Relaxed structures from a DFT study of O3 adsorbed on Rh(111) precovered with 3.0 CH2CHCH2 per nm²

They can include metastable forms and reference structures, such as a clean host or a free molecule. Learned potentials proposed many of the starting structures, and made any amorphous part.

A slab (C9H15O3Rh64), relaxed in rev-vdW-DF2 with the first 32 atoms held:
91
Lattice="10.7803 0 0 -5.3901 9.336 0 0 0 25" pbc="T T F"
Rh 0 1.556 6
Rh 2.695 1.556 6
Rh 5.39 1.556 6
Rh 8.085 1.556 6
Rh -1.347 3.89 6
Rh 1.347 3.89 6
Rh 4.043 3.89 6
Rh 6.738 3.89 6
Rh -2.695 6.224 6
Rh 0 6.224 6
Rh 2.695 6.224 6
Rh 5.39 6.224 6
Rh -4.043 8.558 6
Rh -1.348 8.558 6
Rh 1.348 8.558 6
Rh 4.043 8.558 6
Rh 1.347 0.778 8.2
Rh 4.043 0.778 8.2
Rh 6.738 0.778 8.2
Rh 9.433 0.778 8.2
Rh 0 3.112 8.2
Rh 2.695 3.112 8.2
Rh 5.39 3.112 8.2
Rh 8.085 3.112 8.2
Rh -1.347 5.446 8.2
Rh 1.347 5.446 8.2
Rh 4.043 5.446 8.2
Rh 6.738 5.446 8.2
Rh -2.695 7.78 8.2
Rh 0 7.78 8.2
Rh 2.695 7.78 8.2
Rh 5.39 7.78 8.2
Rh 1.344 2.338 10.346
Rh 8.083 0.015 10.375
Rh 4.041 2.346 10.368
Rh 6.739 2.334 10.366
Rh 9.422 2.339 10.381
Rh -2.697 4.679 10.381
Rh -0.022 4.666 10.383
Rh 2.692 4.679 10.385
Rh 5.389 4.663 10.372
Rh -1.348 7.013 10.365
Rh 1.354 6.995 10.387
Rh 4.028 7.002 10.367
Rh 6.725 7.005 10.375
Rh -5.382 9.328 10.38
Rh -2.698 9.332 10.38
Rh -0.014 9.334 10.376
Rh 0.01 1.557 12.506
Rh 2.681 1.59 12.498
Rh 5.378 1.571 12.512
Rh 1.322 3.885 12.502
Rh 6.707 3.909 12.519
Rh -2.709 6.226 12.511
Rh -0.022 6.236 12.516
Rh 5.382 6.244 12.507
Rh 1.334 8.579 12.517
Rh 4.025 8.568 12.505
Rh 8.081 1.549 12.624
Rh 4.023 3.884 12.637
Rh -1.342 8.584 12.627
Rh -1.354 3.895 12.7
Rh 2.674 6.243 12.712
Rh -4.058 8.575 12.701
C 8.248 1.853 14.704
C 8.486 3.287 14.712
C 3.74 4.185 14.705
C 3.575 5.63 14.721
C -3.033 8.07 14.702
C -1.691 8.624 14.706
C -1.01 3.891 14.812
C 2.326 6.305 14.821
C -4.228 8.837 14.813
H 7.621 3.944 14.899
H 4.489 6.209 14.911
H -3.123 6.986 14.869
H 3.78 0.329 15.048
H 2.855 3.614 15.025
H 1.247 0.559 15.089
H 9.086 1.237 15.06
H 7.283 1.543 15.126
H -0.154 3.254 15.067
H 1.438 5.722 15.087
H -0.93 7.969 15.148
H 4.668 3.832 15.171
H -0.964 4.912 15.2
H 2.316 7.338 15.18
H 5.654 8.339 15.189
O 6.462 5.452 16.065
O -2.338 6.014 16.929
O 7.18 5.753 17.143

A slab (C9H15O3Rh64, net moment 0.6 μB), relaxed in rev-vdW-DF2 with the first 32 atoms held:
91
Lattice="10.7803 0 0 -5.3901 9.336 0 0 0 25" pbc="T T F"
Rh 0 1.556 6
Rh 2.695 1.556 6
Rh 5.39 1.556 6
Rh 8.085 1.556 6
Rh -1.347 3.89 6
Rh 1.347 3.89 6
Rh 4.043 3.89 6
Rh 6.738 3.89 6
Rh -2.695 6.224 6
Rh 0 6.224 6
Rh 2.695 6.224 6
Rh 5.39 6.224 6
Rh -4.043 8.558 6
Rh -1.348 8.558 6
Rh 1.348 8.558 6
Rh 4.043 8.558 6
Rh 1.347 0.778 8.2
Rh 4.043 0.778 8.2
Rh 6.738 0.778 8.2
Rh 9.433 0.778 8.2
Rh 0 3.112 8.2
Rh 2.695 3.112 8.2
Rh 5.39 3.112 8.2
Rh 8.085 3.112 8.2
Rh -1.347 5.446 8.2
Rh 1.347 5.446 8.2
Rh 4.043 5.446 8.2
Rh 6.738 5.446 8.2
Rh -2.695 7.78 8.2
Rh 0 7.78 8.2
Rh 2.695 7.78 8.2
Rh 5.39 7.78 8.2
Rh 1.344 2.337 10.345
Rh 8.083 0.015 10.376
Rh 4.041 2.346 10.367
Rh 6.739 2.335 10.367
Rh 9.422 2.339 10.38
Rh -2.698 4.679 10.382
Rh -0.022 4.665 10.383
Rh 2.692 4.679 10.385
Rh 5.389 4.663 10.373
Rh -1.349 7.012 10.365
Rh 1.352 6.996 10.384
Rh 4.027 7 10.37
Rh 6.726 7.004 10.374
Rh -5.382 9.327 10.38
Rh -2.698 9.332 10.379
Rh -0.015 9.334 10.377
Rh 0.01 1.557 12.506
Rh 2.681 1.591 12.497
Rh 5.378 1.573 12.512
Rh 1.321 3.884 12.501
Rh 6.705 3.91 12.522
Rh -2.709 6.225 12.513
Rh -0.023 6.236 12.514
Rh 5.381 6.244 12.508
Rh 1.334 8.58 12.515
Rh 4.026 8.566 12.507
Rh 8.082 1.547 12.621
Rh 4.019 3.887 12.642
Rh -1.34 8.587 12.623
Rh -1.354 3.894 12.694
Rh 2.671 6.245 12.712
Rh -4.057 8.577 12.693
C 8.254 1.825 14.705
C 8.472 3.26 14.71
C 3.674 4.197 14.702
C 3.502 5.642 14.732
C -2.985 8.066 14.695
C -1.653 8.637 14.708
C -1.034 3.884 14.809
C 2.249 6.309 14.812
C -4.192 8.813 14.809
H 7.598 3.908 14.892
H 4.41 6.219 14.948
H -3.063 6.978 14.852
H 3.807 0.343 15.049
H 2.787 3.618 15.002
H 1.268 0.534 15.093
H 9.101 1.218 15.056
H 7.293 1.501 15.126
H -0.17 3.261 15.069
H 1.356 5.722 15.053
H -0.881 7.989 15.144
H 4.597 3.847 15.184
H -1.01 4.905 15.201
H 2.225 7.341 15.174
H 5.702 8.295 15.187
O 6.43 5.452 15.873
O -2.44 5.974 16.923
O 7.053 5.758 17.021
